Relaxed crystal structures

NaLiZnTe2 (P2/m), relaxed in r2SCAN+rVV10:
{"group": "P2/m", "cell": {"a": 7.783, "b": 4.419, "c": 7.51, "beta": 89.66}, "sites": [["Na", "1a", 0, 0, 0], ["Na", "1e", 0.5, 0.5, 0], ["Zn", "2m", 0.3315, 0, 0.3758], ["Li", "2n", 0.8324, 0.5, 0.3745], ["Te", "2m", 0.342, 0, 0.7352], ["Te", "2n", 0.8287, 0.5, 0.7445]]}

NaLiZnTe2 (I-4m2), relaxed in r2SCAN+rVV10:
{"group": "I-4m2", "cell": {"a": 4.257, "c": 14.42}, "sites": [["Na", "2a", 0, 0, 0], ["Zn", "2c", 0, 0.5, 0.25], ["Li", "2d", 0, 0.5, 0.75], ["Te", "4e", 0, 0, 0.3651]]}
